Relaxed structures from a DFT study of these cases:
- W in place of one Ni atom 0.7 Å below the Si-terminated NiSi2(111) surface
- W in place of one Ni atom 3.8 Å below the Si-terminated NiSi2(111) surface

They can include metastable forms, forms that only their symmetry keeps from distorting, and reference structures, such as a clean host or a free molecule. Many lattices were held, and may come from another functional. Learned potentials proposed many of the starting structures, and made any amorphous part.

A slab (15 Ni, 32 Si and 1 W atoms), relaxed in rev-vdW-DF2 with the first 16 atoms held:
48
Lattice="7.6835 0 0 -3.8417 6.6541 0 0 0 24.5" pbc="T T F"
Si 0 2.218 5.5
Si 3.842 2.218 5.5
Si -1.921 5.545 5.5
Si 1.921 5.545 5.5
Ni 1.921 1.109 6.284
Ni 5.763 1.109 6.284
Ni 0 4.436 6.284
Ni 3.842 4.436 6.284
Si 0 0 7.068
Si 3.842 0 7.068
Si -1.921 3.327 7.068
Si 1.921 3.327 7.068
Si 1.921 1.109 8.637
Si 5.763 1.109 8.637
Si 0 4.436 8.637
Si 3.842 4.436 8.637
Ni 0 0 9.394
Ni -1.924 3.333 9.428
Ni 1.917 3.321 9.428
Ni 0.007 6.653 9.428
Si -0.009 2.21 10.229
Si 3.842 2.218 10.241
Si 1.933 5.541 10.229
Si -1.924 5.557 10.229
Si 0 0 11.752
Si -1.917 3.347 11.801
Si 1.901 3.32 11.801
Si 0.016 6.64 11.801
Ni -0.032 2.199 12.564
Ni 3.842 2.218 12.582
Ni 1.954 5.527 12.564
Ni -1.922 5.582 12.564
Si 5.729 1.065 13.375
Si 1.9 1.159 13.375
Si 0 4.436 13.426
Si 3.896 4.429 13.375
Si -0.209 2.135 14.92
Si 2.097 5.405 14.92
Si -1.888 5.767 14.92
Si 3.842 2.218 14.972
Ni 5.609 0.878 15.719
Ni 1.797 1.357 15.719
Ni 4.118 4.418 15.719
W 0 4.436 15.923
Si 0 0 16.434
Si 3.566 0.157 16.591
Si 5.764 3.009 16.591
Si 2.195 3.486 16.591

A slab (15 Ni, 32 Si and 1 W atoms), relaxed in rev-vdW-DF2 with the first 16 atoms held:
48
Lattice="7.6835 0 0 -3.8417 6.6541 0 0 0 24.5" pbc="T T F"
Si 0 2.218 5.5
Si 3.842 2.218 5.5
Si -1.921 5.545 5.5
Si 1.921 5.545 5.5
Ni 1.921 1.109 6.284
Ni 5.763 1.109 6.284
Ni 0 4.436 6.284
Ni 3.842 4.436 6.284
Si 0 0 7.068
Si 3.842 0 7.068
Si -1.921 3.327 7.068
Si 1.921 3.327 7.068
Si 1.921 1.109 8.637
Si 5.763 1.109 8.637
Si 0 4.436 8.637
Si 3.842 4.436 8.637
Ni 3.879 0.021 9.398
Ni 7.646 0.022 9.396
Ni 5.763 3.284 9.398
Ni 1.921 3.327 9.455
Si -1.921 5.545 10.164
Si 0.005 2.222 10.293
Si 3.836 2.22 10.294
Si 1.922 5.538 10.293
Si 3.91 0.033 11.772
Si 7.616 0.044 11.769
Si 5.757 3.25 11.773
Si 1.918 3.327 11.869
W -1.925 5.547 12.631
Ni 0 2.225 12.68
Ni 3.833 2.215 12.68
Ni 1.926 5.54 12.679
Si 5.761 1.109 13.438
Si 1.916 1.171 13.579
Si 0.052 4.411 13.574
Si 3.79 4.399 13.578
Si 0.004 2.223 15.085
Si 3.836 2.22 15.086
Si 1.92 5.539 15.084
Si -1.922 5.546 15.16
Ni 5.763 1.109 15.774
Ni 1.92 1.14 15.904
Ni 0.024 4.422 15.902
Ni 3.815 4.421 15.904
Si 3.852 0.007 16.574
Si 7.671 0.007 16.571
Si 1.918 3.329 16.622
Si 5.762 3.315 16.573
